Relaxed surfaces of Ca2Zn5Ge (P21/m)

Miller indices refer to the conventional cell with roughly a = 6.8 Å, b = 4.4 Å, c = 10.2 Å, beta = 90.5°. A slab's termination, or an adsorbate's site, needn't be the most stable one. Unless it was free, the lattice is the bulk crystal's, which may come from another functional.

A (001) slab (8 Ca, 4 Ge and 20 Zn atoms), relaxed in r2SCAN+rVV10 with the first 16 atoms held:
32
Lattice="4.305 0 0 0 6.7719 0 0 0 33.5483" pbc="T T F"
Ca 3.229 1.468 12.591
Ge 1.076 6.204 12.744
Zn 1.076 3.628 13.2
Zn 3.229 5.298 13.903
Zn 1.076 1.474 14.64
Zn 3.229 3.144 15.343
Ge 3.229 0.568 15.799
Ca 1.076 5.304 15.952
Ca 1.076 1.964 17.596
Zn 3.229 4.032 17.926
Zn 3.229 6.554 18.374
Zn 1.076 4.992 18.901
Zn 3.229 1.986 19.728
Zn 1.076 0.424 20.255
Zn 1.076 2.946 20.704
Ca 3.229 5.014 21.033
Ca 1.076 1.624 7.491
Zn 3.229 3.754 8.125
Zn 3.229 6.272 8.436
Zn 1.076 4.867 8.65
Zn 3.229 1.687 9.594
Zn 1.076 0.186 10.207
Zn 1.076 2.727 10.542
Ca 3.229 4.78 11.02
Ca 3.229 1.672 22.688
Ge 1.076 6.408 22.765
Zn 1.076 3.921 23.279
Zn 3.229 5.78 24.032
Zn 3.229 3.521 25.032
Zn 1.076 2.068 25.078
Ge 3.229 1.069 25.937
Ca 1.076 5.818 26.096

A (210) slab (16 Ca, 8 Ge and 40 Zn atoms), relaxed in r2SCAN+rVV10:
64
Lattice="10.0884 0 0 -0.1384 10.9532 0 0 0 24.8085" pbc="T T F"
Ca 1.203 1.568 7.608
Zn 1.025 4.903 7.793
Ca 3.506 7.119 7.772
Zn 3.868 10.264 7.815
Zn 4.254 1.75 7.987
Zn 0.584 7.289 8.079
Ge 1.384 9.588 8.163
Zn 3.337 4.018 8.287
Ge 8.467 1.288 8.535
Ca 8.305 9.322 8.454
Ca 6.724 3.757 8.632
Zn 6.428 6.782 8.623
Zn 8.856 6.1 9.145
Zn 6.099 0.676 9.316
Zn 9.671 3.419 9.286
Zn 5.418 8.945 9.263
Zn 4.606 5.397 10.088
Zn 0.161 10.95 10.104
Zn 4.322 2.741 10.377
Zn 0.852 8.316 10.426
Ca 1.648 5.258 10.639
Ca 3.151 10.646 10.61
Ge 1.612 2.213 10.692
Zn 3.644 7.639 10.83
Ge 8.476 4.663 11.23
Zn 6.559 10.064 11.202
Ca 8.311 1.694 11.496
Ca 6.79 7.149 11.54
Zn 5.945 4.112 11.963
Zn 9.057 9.572 11.975
Zn 5.449 1.184 12.079
Zn 9.705 6.818 12.113
Zn 0.383 3.334 12.696
Zn 4.639 8.968 12.73
Zn 1.031 0.58 12.833
Zn 4.143 6.04 12.846
Ca 3.298 3.003 13.268
Ca 1.777 8.458 13.313
Zn 3.529 0.088 13.606
Ge 1.613 5.489 13.578
Zn 6.444 2.513 13.979
Ge 8.476 7.939 14.117
Ca 8.441 4.894 14.169
Ca 6.8 10.459 14.199
Zn 9.237 1.837 14.382
Zn 5.766 7.411 14.432
Zn 5.483 4.755 14.72
Zn 9.789 10.155 14.705
Zn 4.67 1.207 15.545
Zn 0.417 6.733 15.522
Zn 3.989 9.476 15.493
Zn 1.233 4.052 15.664
Zn 3.66 3.37 16.185
Ca 3.364 6.395 16.176
Ge 1.621 8.864 16.274
Ca 1.783 0.83 16.355
Zn 6.752 6.134 16.522
Ge 8.704 0.564 16.645
Zn 9.505 2.864 16.73
Zn 5.834 8.402 16.822
Ca 6.582 3.033 17.037
Zn 9.063 5.249 17.015
Zn 6.082 10.842 16.994
Ca 8.886 8.584 17.201

A (211) slab (20 Ca, 10 Ge and 50 Zn atoms), relaxed in r2SCAN+rVV10:
80
Lattice="10.954 0 0 3.5112 10.3914 0 0 0 26.8046" pbc="T T F"
Zn 6.969 8.291 7.66
Ca 9.977 8.908 7.721
Ca 0.813 0.246 7.918
Zn 5.312 3.189 7.884
Ca 8.568 3.381 7.855
Ge 8.854 0.287 8.012
Zn 2.904 2.461 8.11
Zn 4.633 7.643 8.144
Zn 12.906 8.214 8.236
Ge 11.52 3.405 8.323
Ca 2.927 5.327 8.534
Zn 10.955 6.109 8.473
Zn 4.005 0.362 8.552
Zn 8.451 6.42 8.639
Zn 6.062 5.547 8.689
Zn 6.744 1.304 8.94
Zn 10.168 1.778 9.916
Zn 3.535 8.254 10.25
Zn 1.805 2.463 10.442
Zn 12.301 6.962 10.549
Ca 6.551 8.285 10.537
Ge 8.989 10.075 10.527
Ca 4.979 2.957 10.738
Zn 9.624 7.52 10.689
Ge 7.973 2.786 10.913
Zn 7.457 5.365 10.865
Ca 11.958 9.909 10.928
Ca 10.494 4.58 11.094
Zn 4.789 5.942 11.081
Zn 0.594 0.136 11.358
Zn 3.289 0.711 11.576
Zn 2.533 4.809 11.589
Zn 6.896 1.233 12.741
Zn 9.614 1.914 12.767
Zn 11.128 7.37 12.757
Zn 8.784 6.366 12.926
Ca 3.154 7.655 13.109
Zn 6.134 6.837 13.21
Ge 5.646 9.491 13.245
Ca 1.652 2.376 13.444
Ca 8.627 9.296 13.361
Ge 4.633 2.181 13.56
Zn 4.145 4.835 13.594
Ca 7.125 4.017 13.696
Zn 12.448 5.306 13.878
Zn 10.104 4.302 14.048
Zn 11.618 9.757 14.038
Zn 10.825 0.047 14.064
Zn 3.479 0.569 15.228
Zn 7.745 6.863 15.216
Zn 6.174 1.145 15.447
Zn 5.489 5.73 15.724
Ca 10.739 7.092 15.71
Ca 9.274 1.763 15.876
Zn 2.822 6.307 15.94
Ge 13.26 8.886 15.892
Zn 11.608 4.152 16.115
Ca 5.3 8.715 16.067
Ge 1.29 1.597 16.278
Ca 3.728 3.387 16.267
Zn 8.931 4.71 16.256
Zn 8.474 9.208 16.362
Zn 6.744 3.418 16.555
Zn 11.065 9.894 16.888
Zn 3.534 10.368 17.865
Zn 4.217 6.124 18.115
Zn 1.827 5.251 18.165
Zn 2.763 0.918 18.252
Zn 10.278 5.562 18.332
Ca 7.352 6.345 18.271
Ge 9.713 8.266 18.482
Zn 8.326 3.458 18.569
Zn 5.646 4.029 18.661
Zn 7.375 9.211 18.695
Ge 8.868 0.994 18.793
Ca 5.955 1.034 18.887
Zn 4.967 8.483 18.921
Ca 12.664 8.291 18.95
Ca 11.255 2.763 19.083
Zn 3.31 3.38 19.144

A (21-1) slab (20 Ca, 10 Ge and 50 Zn atoms), relaxed in r2SCAN+rVV10:
80
Lattice="10.954 0 0 -3.2563 10.474 0 0 0 26.6171" pbc="T T F"
Ca 1.807 8.171 7.429
Ge -1.056 8.256 7.455
Zn 0.61 3.794 7.807
Zn 9.124 4.214 7.847
Ca 3.789 3.1 8.034
Ca 7.271 6.787 8.048
Zn -2.895 9.697 8.01
Zn 4.231 6.309 8.103
Zn 4.598 8.974 8.17
Ca 9.176 1.297 8.32
Zn 6.036 0.601 8.396
Zn 6.851 3.27 8.41
Zn 3.49 0.044 8.481
Ge 1.264 1.443 8.694
Zn -0.616 6.155 8.819
Zn 2.062 5.512 8.876
Zn 5.609 4.964 9.896
Ge 6.473 9.037 10.027
Zn 8.237 4.651 10.222
Zn 0.988 7.086 10.521
Ca -1.462 8.965 10.487
Zn 1.598 9.64 10.547
Zn 4.281 10.415 10.452
Ca 0.35 3.804 10.744
Zn 2.738 1.538 10.886
Zn 3.336 4.203 10.863
Ca 3.934 7.413 10.855
Zn 0.039 0.85 11.012
Ca 5.761 2.212 11.091
Ge 8.758 2.18 11.322
Zn 6.971 6.748 11.333
Zn -1.217 6.238 11.571
Zn 4.928 5.146 12.629
Zn 2.263 5.673 12.661
Ge 3.106 9.776 12.698
Ca 6.072 9.711 12.939
Zn 4.108 0.583 12.96
Zn 8.509 7.77 13.142
Zn -1.876 10.435 13.156
Ca 7.928 4.519 13.274
Ca 0.573 8.107 13.343
Zn -0.577 2.191 13.462
Zn -0.008 4.856 13.475
Zn 7.649 1.57 13.657
Ca 2.428 2.916 13.678
Ge 5.394 2.85 13.919
Zn 6.238 6.953 13.956
Zn 3.572 7.48 13.988
Zn -1.237 6.388 15.046
Zn 1.53 5.878 15.284
Ge -0.258 10.446 15.295
Ca 2.739 10.414 15.526
Zn 0.763 1.302 15.605
Zn 9.019 0.615 15.732
Ca 4.566 5.213 15.762
Zn 5.165 8.424 15.754
Ca 8.15 8.822 15.873
Zn 6.903 2.987 16.07
Ca -0.991 3.662 16.13
Zn 7.512 5.54 16.096
Zn 4.22 2.212 16.165
Zn 0.263 7.976 16.395
Ge 2.028 3.589 16.591
Zn 2.892 7.663 16.721
Zn 6.438 7.114 17.741
Zn -1.837 6.471 17.798
Ge 10.493 0.709 17.923
Zn 8.267 2.108 18.136
Zn 5.721 1.551 18.221
Zn 1.65 9.356 18.207
Ca 2.581 0.856 18.297
Zn 3.903 3.652 18.447
Zn 4.269 6.318 18.514
Zn 0.441 2.929 18.607
Ca 1.229 5.839 18.569
Ca 4.712 9.526 18.584
Zn -0.624 8.412 18.77
Zn 7.89 8.833 18.81
Ge 9.556 4.37 19.162
Ca 6.693 4.455 19.188

A (113) slab (20 Ca, 10 Ge and 50 Zn atoms), relaxed in r2SCAN+rVV10:
80
Lattice="8.0245 0 0 -0.9219 14.7691 0 0 0 27.0563" pbc="T T F"
Zn 4.411 1.883 7.914
Ge 0.02 9.395 8.015
Ca 6.329 4.269 8.318
Ca 1.315 1.699 8.422
Ca 5.145 9.018 8.442
Ca 2.028 11.473 8.422
Zn -0.827 13.666 8.397
Zn 6.448 0.769 8.514
Zn 3.778 6.341 8.489
Zn 4.909 12.573 8.634
Zn 1.28 5.283 8.718
Zn -0.386 7.04 8.708
Zn 3.198 14.306 8.693
Zn 2.048 8.157 8.784
Ge 3.383 3.891 8.939
Zn 7.154 11.34 9.542
Zn 1.056 13.888 10.056
Ge 5.704 6.745 10.395
Zn 4.87 11.084 10.671
Zn 1.634 3.619 10.848
Zn 2.849 9.618 10.846
Zn 7.099 2.527 10.859
Ca 4.087 1.549 10.958
Zn -0.186 5.457 11.134
Ca -0.075 8.782 11.14
Zn 3.191 13.038 11.093
Ca 6.065 13.887 11.114
Zn 5.287 4.302 11.16
Ca 2.816 6.387 11.241
Zn 1.059 11.605 11.335
Ge 1.187 1.16 11.533
Zn 5 8.831 12.052
Zn 6.719 11.208 12.536
Ge 3.394 4.095 12.942
Zn 2.547 8.56 13.158
Zn 7.354 1.015 13.348
Zn 0.524 6.889 13.394
Ca 0.886 13.708 13.434
Zn 3.875 14.616 13.435
Ca 3.738 11.307 13.494
Zn 5.537 2.807 13.621
Ca 0.501 3.715 13.622
Ca 5.674 6.116 13.563
Zn 2.98 1.639 13.708
Zn 0.863 10.534 13.663
Zn 6.865 8.863 13.898
Ge 6.018 13.328 14.114
Zn 2.693 6.215 14.521
Zn 4.412 8.592 15.004
Ge 1.123 1.494 15.523
Zn 0.329 5.818 15.721
Ca 6.596 11.036 15.815
Ca 3.347 3.536 15.943
Ca 1.463 8.641 15.916
Zn 1.574 11.966 15.922
Zn 4.125 13.12 15.897
Zn 6.222 4.385 15.963
Ca 6.247 1.105 16.098
Zn 3.235 0.127 16.198
Zn 6.563 7.805 16.211
Zn -0.246 13.804 16.208
Zn 4.542 6.339 16.386
Ge 3.708 10.678 16.661
Zn 0.332 3.535 17
Zn 2.258 6.083 17.514
Ge 6.029 13.532 18.117
Zn 7.365 9.266 18.272
Zn 1.773 10.383 18.349
Zn 0.108 12.14 18.339
Zn 6.214 3.117 18.363
Zn 4.504 4.85 18.422
Zn 3.886 1.885 18.542
Ca 0.995 0.955 18.634
Ca 7.384 5.95 18.634
Ca 4.267 8.404 18.615
Zn 5.634 11.082 18.567
Zn 2.215 3.757 18.659
Ca 3.083 13.154 18.738
Ge 1.367 8.028 19.041
Zn 5.923 0.771 19.142

A (013) slab (16 Ca, 8 Ge and 40 Zn atoms), relaxed in r2SCAN+rVV10:
64
Lattice="6.7719 0 0 0.2061 16.3869 0 0 0 24.9461" pbc="T T F"
Zn 5.01 15.617 7.68
Ca 4.902 2.239 7.803
Ca 5.291 10.295 7.825
Ge 6.064 4.929 7.936
Zn 5.385 7.29 7.858
Zn 3.995 13.376 8.277
Zn 0.234 0.003 8.576
Zn 2.693 0.289 8.61
Zn 6.495 13.626 8.591
Zn 3.669 5.47 8.77
Zn 3.162 8.147 8.86
Ge 0.642 8.628 8.932
Ca 1.429 3.123 9.045
Ca 1.914 11.301 9.085
Zn 1.282 6.157 9.18
Zn 1.959 14.384 9.233
Zn 5.02 12.096 10.139
Zn 5.35 4.031 10.262
Ge 6.124 1.611 10.606
Ca 4.918 15.299 10.597
Ca 5.426 7.019 10.74
Zn 4.004 9.865 10.759
Zn 6.526 10.104 11.038
Zn 3.617 2.016 11.066
Zn 0.404 13.021 11.183
Zn 3.166 4.863 11.409
Zn 2.942 13.214 11.382
Ge 0.637 5.164 11.711
Ca 1.604 16.133 11.669
Ca 1.972 7.89 11.764
Zn 1.387 2.72 12.038
Zn 1.984 10.906 12.033
Zn 5.385 0.672 12.908
Zn 4.994 8.874 12.913
Ca 5.007 11.89 13.182
Ge 6.341 14.616 13.235
Ca 5.374 3.646 13.277
Zn 3.812 14.917 13.537
Zn 4.036 6.566 13.564
Zn 6.574 6.759 13.763
Zn 3.155 1.377 13.88
Zn 0.452 9.676 13.909
Zn 2.974 9.915 14.187
Ca 1.552 12.761 14.206
Ge 0.648 1.782 14.34
Ca 2.06 4.481 14.349
Zn 1.628 15.748 14.684
Zn 1.959 7.683 14.807
Zn 5.02 5.396 15.713
Zn 5.696 13.623 15.766
Ca 5.343 0.27 15.901
Ca 5.064 8.479 15.862
Ge 6.336 11.152 16.014
Zn 3.816 11.633 16.086
Zn 3.309 14.31 16.176
Zn 4.079 3.104 16.336
Zn 6.538 3.39 16.37
Zn 0.483 6.154 16.356
Zn 2.983 6.403 16.669
Ge 0.914 14.851 17.01
Ca 1.87 1.154 17.143
Ca 1.687 9.485 17.122
Zn 1.593 12.49 17.088
Zn 1.968 4.163 17.266

A (21-3) slab (20 Ca, 10 Ge and 50 Zn atoms), relaxed in r2SCAN+rVV10:
80
Lattice="10.954 0 0 0.9302 12.9651 0 0 0 26.0688" pbc="T T F"
Zn 10.792 5.813 7.892
Ca 7.96 10.458 8.129
Ca 2.511 4.236 8.459
Zn 9.84 8.12 8.558
Ge 5.528 4.47 8.712
Zn 4.696 2.08 8.83
Zn 10.452 3.434 8.794
Ge 6.252 0.191 8.917
Zn 1.371 7.715 8.85
Ca 9.164 0.645 8.991
Zn 7.934 3.726 9.009
Zn 10.986 10.225 9.057
Zn 2.642 9.857 9.323
Zn 1.145 1.48 9.355
Ca 4.548 7.354 9.365
Zn 7.602 7.671 9.669
Zn 1.592 12.019 10.018
Ca 4.574 12.337 10.064
Ca 9.966 5.96 10.639
Zn 6.397 9.819 10.602
Zn 6.847 5.388 10.757
Ge 2.054 6.061 10.812
Zn 0.897 3.675 10.935
Zn 9.065 9.426 10.904
Ge 3.06 2.243 11.023
Zn 4.317 4.765 11.065
Zn 7.69 11.955 11.113
Zn 9.132 2.965 11.235
Ca 6.081 2.299 11.343
Zn 10.439 11.544 11.309
Zn 4.122 9.437 11.612
Ca 1.119 8.98 11.717
Zn 8.422 0.588 12.281
Ca 0.424 1.029 12.347
Ca 6.538 7.726 12.637
Zn 2.983 11.479 12.557
Zn 3.577 7.004 12.696
Zn 8.291 5.289 12.913
Ge 9.528 7.738 12.902
Zn 5.677 11.101 12.916
Zn 3.499 0.605 13.153
Ge 10.602 3.967 13.167
Zn 0.885 6.416 13.156
Ca 2.638 3.979 13.432
Zn 5.599 4.702 13.372
Zn 6.193 0.227 13.512
Ca 8.751 10.676 13.722
Zn 11.708 11.117 13.788
Ca 8.057 2.725 14.351
Zn 5.054 2.269 14.457
Ca 3.095 9.406 14.726
Zn 9.691 0.162 14.76
Zn 10.997 8.741 14.834
Zn 4.859 6.941 15.004
Ge 6.116 9.463 15.046
Zn 2.416 12.715 14.956
Zn 8.278 8.03 15.133
Zn 11.064 2.279 15.165
Ge 7.121 5.644 15.257
Zn 2.329 6.317 15.311
Ca 10.164 5.746 15.429
Zn 2.779 1.886 15.467
Ca 5.532 12.334 16.004
Zn 8.514 12.651 16.051
Zn 1.573 4.035 16.399
Zn 6.534 1.849 16.746
Ca 4.627 4.351 16.704
Zn 8.03 10.225 16.714
Zn 9.144 1.481 17.012
Zn 1.242 7.98 17.06
Ca 10.965 11.061 17.077
Zn 7.805 3.99 17.218
Zn 4.48 9.625 17.239
Ge 2.924 11.514 17.151
Zn 9.677 8.272 17.275
Ge 3.647 7.235 17.357
Zn 10.29 3.586 17.51
Ca 6.665 7.47 17.61
Ca 1.216 1.247 17.939
Zn 9.338 5.893 18.177

A (011) slab (12 Ca, 6 Ge and 30 Zn atoms), relaxed in r2SCAN+rVV10:
48
Lattice="6.7719 0 0 0.2061 10.9666 0 0 0 26.2676" pbc="T T F"
Ca 1.44 0.54 7.573
Ca 1.904 5.989 7.567
Zn 5.227 1.854 8.136
Zn 4.995 7.257 8.106
Ge 0.538 3.422 8.56
Zn 0.456 8.475 8.618
Zn 2.945 8.824 8.618
Zn 3.084 3.085 8.699
Ge 6.342 10.757 9.509
Zn 4.007 5.406 9.612
Zn 3.609 0.3 9.672
Zn 6.56 5.794 9.77
Zn 1.416 1.591 10.297
Zn 1.991 7.093 10.348
Ca 5.328 2.848 10.844
Ca 5.009 8.318 10.88
Ca 1.938 4.303 11.469
Ca 1.683 9.837 11.479
Zn 5.31 0.091 11.981
Zn 4.989 5.552 11.971
Zn 0.435 6.77 12.537
Zn 3.15 1.408 12.55
Ge 0.567 1.807 12.731
Zn 2.957 7.16 12.704
Ge 6.411 9.16 13.536
Zn 4.021 3.806 13.564
Zn 6.543 4.197 13.73
Zn 3.828 9.559 13.717
Zn 1.989 5.415 14.296
Zn 1.668 10.876 14.286
Ca 5.295 1.13 14.788
Ca 5.04 6.663 14.799
Ca 1.969 2.648 15.387
Ca 1.65 8.119 15.424
Zn 4.987 3.873 15.919
Zn 5.563 9.375 15.971
Zn 0.419 5.173 16.498
Zn 3.369 10.666 16.595
Zn 2.971 5.56 16.656
Ge 0.636 0.209 16.759
Zn 4.033 2.142 17.65
Zn 6.522 2.492 17.65
Zn 3.894 7.881 17.569
Ge 6.44 7.545 17.707
Zn 1.751 9.113 18.132
Zn 1.983 3.709 18.162
Ca 5.074 4.977 18.701
Ca 5.538 10.426 18.695

A (010) slab (12 Ca, 6 Ge and 30 Zn atoms), relaxed in r2SCAN+rVV10:
48
Lattice="6.7719 0 0 0.2061 10.0863 0 0 0 25.7825" pbc="T T F"
Ca 1.647 8.66 7.336
Ge 0.595 1.503 7.435
Ca 5.043 6.705 7.394
Zn 5.434 9.896 7.391
Zn 3.994 3.664 7.539
Zn 1.991 5.451 7.518
Zn 3.094 1.193 7.636
Zn 6.589 3.964 7.696
Zn 2.958 6.553 9.594
Ge 6.385 8.55 9.579
Zn 3.813 9.078 9.575
Zn 1.392 0.376 9.676
Ca 5.332 1.714 9.681
Ca 1.979 3.304 9.722
Zn 4.951 4.711 9.681
Zn 0.42 6.035 9.659
Zn 3.15 1.045 11.827
Ge 0.575 1.517 11.841
Zn 4.049 3.633 11.845
Zn 6.571 4.1 11.842
Zn 2.011 5.472 11.776
Ca 5.007 6.771 11.819
Ca 1.658 8.418 11.798
Zn 5.527 9.717 11.793
Zn 0.407 5.987 13.941
Zn 2.93 6.453 13.938
Ge 6.403 8.569 13.942
Zn 1.451 0.369 13.99
Ca 5.32 1.668 13.985
Ca 1.971 3.315 13.964
Zn 4.967 4.614 14.006
Zn 3.828 9.041 13.956
Zn 6.558 4.051 16.123
Zn 2.027 5.376 16.101
Ca 4.999 6.782 16.06
Ca 1.646 8.372 16.101
Zn 5.586 9.71 16.107
Zn 3.165 1.009 16.207
Ge 0.593 1.537 16.203
Zn 4.021 3.533 16.189
Zn 0.389 6.123 18.087
Zn 3.884 8.893 18.146
Zn 2.984 6.423 18.244
Zn 4.987 4.635 18.264
Ge 6.383 8.583 18.347
Zn 1.544 0.191 18.391
Ca 5.331 1.426 18.447
Ca 1.935 3.381 18.389

A (10-1) slab (8 Ca, 4 Ge and 20 Zn atoms), relaxed in r2SCAN+rVV10 with the first 12 atoms held:
32
Lattice="4.305 0 0 0 12.2649 0 0 0 25.9239" pbc="T T F"
Zn 3.229 9.554 10.84
Ge 3.229 6.832 11.44
Ca 1.076 4.56 11.566
Ca 3.229 12.264 12.119
Ge 1.076 9.992 12.245
Zn 1.076 7.27 12.845
Zn 3.229 3.113 13.079
Zn 1.076 1.764 13.314
Zn 3.229 5.742 13.818
Ca 3.229 8.959 14.006
Zn 1.076 11.661 14.356
Zn 3.229 1.31 14.898
Zn 3.229 6.969 7.733
Zn 1.076 5.503 7.905
Ca 3.229 0.504 8.31
Zn 3.229 9.514 8.365
Zn 1.076 3.15 8.844
Zn 3.229 4.631 8.931
Ca 1.076 7.859 9.664
Zn 1.076 10.961 9.729
Zn 1.076 1.206 10.383
Zn 3.229 2.597 10.445
Ca 1.076 4.038 15.161
Zn 1.076 7.208 15.458
Zn 3.229 11.187 15.919
Zn 1.076 9.848 16.093
Zn 3.229 5.664 16.531
Ge 3.229 2.84 17.065
Ca 1.076 0.706 17.224
Ca 3.229 8.427 17.757
Ge 1.076 6.279 17.851
Zn 1.076 3.814 18.021

A (213) slab (20 Ca, 10 Ge and 50 Zn atoms), relaxed in r2SCAN+rVV10:
80
Lattice="10.954 0 0 -0.6753 12.764 0 0 0 26.3508" pbc="T T F"
Ca 0.886 8.087 7.521
Ge 3.798 7.78 7.708
Ca 6.202 9.296 8.34
Zn 2.658 5.712 8.583
Zn 3.268 10.241 8.839
Zn 9.368 9.639 8.889
Zn 5.238 6.212 9.021
Zn 7.9 11.638 8.982
Zn 10.199 12.613 9.094
Ca 2.927 0.425 9.21
Zn 0.755 10.553 9.167
Zn 3.914 3.735 9.273
Zn 5.277 12.13 9.31
Zn 6.533 4.082 9.465
Ca 8.443 6.437 9.454
Ge 0.39 6.049 9.614
Ge 5.439 1.848 10.081
Ca 8.4 1.623 10.166
Zn 10.398 3.985 10.707
Ca 2.868 7.795 10.714
Zn -0.132 8.529 10.674
Zn 0.493 1.801 10.981
Zn 2.005 4.566 11.001
Zn 4.76 10.194 10.979
Zn 5.928 7.827 11.06
Zn 8.171 9.018 11.111
Zn 6.942 11.441 11.244
Zn 2.071 10.72 11.359
Zn 3.338 2.413 11.521
Ge 8.066 4.512 11.697
Ca 9.929 11.408 11.683
Ca 5.007 4.895 11.866
Ge 2.104 0.321 12.316
Ca 5.096 0.018 12.539
Zn 6.829 2.436 12.621
Ca 10.504 6.197 12.669
Zn 7.556 7.027 12.873
Zn 1.184 8.663 12.97
Zn 9.548 2.883 13.126
Zn 3.588 9.715 13.142
Zn 8.174 0.379 13.225
Zn 2.504 6.311 13.209
Zn 4.908 7.363 13.381
Zn 9.49 8.999 13.478
Zn 10.892 0.826 13.73
Ca 6.543 9.829 13.682
Ca 1.672 3.244 13.811
Ge 4.663 2.941 14.035
Ca 1.085 11.131 14.485
Ca 7.118 4.618 14.668
Ge 8.98 11.514 14.654
Zn 3.43 0.849 14.83
Zn 4.021 5.306 14.992
Zn 10.104 4.585 15.106
Zn 8.875 7.008 15.24
Zn 0.164 8.199 15.29
Zn 4.087 11.46 15.35
Zn 6.275 1.461 15.369
Zn 1.332 5.832 15.372
Ca 3.224 8.231 15.637
Zn 6.648 12.041 15.644
Zn 6.225 7.497 15.677
Ca 9.322 1.639 16.184
Ge 1.329 1.414 16.269
Ge 5.702 9.977 16.737
Ca 8.603 9.589 16.897
Zn -0.441 11.944 16.886
Zn 0.815 3.896 17.041
Ca 3.84 2.837 17.141
Zn 2.179 12.291 17.078
Zn 5.337 5.473 17.184
Zn 6.848 3.413 17.256
Zn 0.855 9.814 17.33
Zn 9.146 4.388 17.368
Zn 2.824 5.785 17.512
Zn 7.678 6.387 17.461
Zn 3.435 10.314 17.767
Ca -0.109 6.73 18.011
Ge 2.295 8.246 18.643
Ca 5.207 7.939 18.83

A (110) slab (12 Ca, 6 Ge and 30 Zn atoms), relaxed in r2SCAN+rVV10:
48
Lattice="8.0245 0 0 0.174 10.0869 0 0 0 26.1128" pbc="T T F"
Ca 0.492 1.14 7.47
Zn 0.6 4.218 7.933
Ge 1.335 8.5 8.189
Zn 5.311 0.905 8.706
Zn 6.505 3.169 8.795
Zn 1.861 6.155 8.908
Zn 2.953 0.157 9.034
Ca 6.91 6.893 9.045
Ca 3.363 3.366 9.343
Zn 7.561 9.712 9.644
Zn 4.101 6.496 10.009
Zn 4.901 9.012 10.449
Ge 1.061 1.594 10.483
Zn 0.307 4.229 10.461
Zn 5.83 4.669 10.857
Ca 1.923 8.399 11.175
Ca 6.222 1.713 11.464
Zn 2.299 5.436 11.45
Ge 7.065 8.537 11.843
Zn 3.229 1.038 11.947
Zn 7.768 6.002 12.305
Zn 3.998 3.633 12.361
Zn 0.66 0.418 12.872
Ca 4.782 6.79 12.86
Zn 5.229 9.709 13.241
Ca 1.107 3.336 13.252
Zn 6.146 4.124 13.808
Zn 1.891 6.494 13.751
Zn 2.66 9.089 14.166
Ge 6.849 1.59 14.27
Ca 7.691 8.414 14.649
Zn 3.59 4.691 14.663
Ca 3.966 1.728 14.937
Zn 8.083 5.458 15.255
Ge 4.827 8.532 15.63
Zn 0.988 1.115 15.663
Zn 5.581 5.898 15.652
Zn 1.788 3.631 16.104
Zn 6.353 0.415 16.469
Ca 2.525 6.761 16.769
Ca 7.003 3.234 17.068
Zn 2.936 9.969 17.078
Zn 4.028 3.972 17.205
Zn 7.409 6.958 17.318
Zn 0.578 9.222 17.407
Ge 4.554 1.627 17.924
Zn 5.289 5.908 18.18
Ca 5.397 8.986 18.643

A (104) slab (20 Ca, 10 Ge and 50 Zn atoms), relaxed in r2SCAN+rVV10:
80
Lattice="4.305 0 0 0 28.7116 0 0 0 26.7556" pbc="T T F"
Zn 3.229 25.18 7.976
Zn 3.229 27.757 7.962
Zn 1.076 13.355 8.246
Ge 1.076 15.878 8.233
Ca 3.229 21.766 8.198
Zn 1.076 10.913 8.28
Ca 1.076 7.692 8.362
Ca 3.229 17.861 8.533
Zn 1.076 23.992 8.48
Zn 1.076 26.457 8.585
Zn 1.076 0.243 8.695
Ca 1.076 3.726 8.733
Ge 3.229 9.667 8.84
Zn 3.229 14.75 8.902
Zn 3.229 1.457 9.048
Zn 3.229 12.208 9.533
Zn 3.229 5.666 9.822
Zn 1.076 19.708 9.961
Ge 1.076 22.269 10.406
Zn 1.076 17.235 10.633
Zn 3.229 3.212 10.807
Zn 1.076 1.528 10.934
Ca 3.229 24.28 10.87
Ca 3.229 27.778 10.932
Zn 1.076 6.337 11.018
Zn 3.229 7.985 10.996
Ca 1.076 10.33 11.148
Ca 1.076 14.106 11.054
Zn 3.229 21.02 11.175
Ge 3.229 16.079 11.557
Zn 3.229 18.597 11.919
Zn 1.076 3.846 12.019
Zn 3.229 12.119 12.384
Zn 1.076 23.53 12.799
Zn 1.076 26.041 12.753
Ge 1.076 28.598 12.988
Ca 3.229 5.644 13.091
Zn 1.076 7.972 13.066
Zn 3.229 9.58 13.096
Ca 1.076 20.45 13.25
Ca 3.229 1.921 13.505
Zn 1.076 12.792 13.659
Zn 3.229 14.399 13.689
Ca 1.076 16.727 13.665
Ge 3.229 22.485 13.768
Zn 3.229 25.042 14.002
Zn 3.229 27.552 13.957
Zn 1.076 10.252 14.372
Zn 3.229 18.525 14.737
Zn 1.076 3.774 14.837
Ge 1.076 6.293 15.198
Zn 1.076 1.351 15.58
Ca 3.229 12.041 15.607
Ca 3.229 8.265 15.702
Zn 3.229 16.034 15.737
Zn 1.076 14.386 15.759
Zn 3.229 20.843 15.822
Ca 1.076 23.305 15.824
Zn 1.076 19.159 15.949
Ca 1.076 26.803 15.885
Zn 3.229 5.136 16.123
Ge 3.229 0.102 16.349
Zn 3.229 2.664 16.795
Zn 1.076 16.705 16.934
Zn 1.076 10.163 17.223
Zn 1.076 20.914 17.708
Zn 1.076 7.621 17.853
Ge 1.076 12.705 17.916
Ca 3.229 18.645 18.023
Zn 3.229 22.128 18.061
Ca 1.076 4.51 18.222
Zn 3.229 24.626 18.171
Zn 3.229 27.091 18.276
Ca 3.229 14.679 18.394
Ge 3.229 6.494 18.522
Zn 3.229 9.016 18.509
Zn 3.229 11.458 18.475
Ca 1.076 0.605 18.558
Zn 1.076 23.326 18.794
Zn 1.076 25.903 18.779
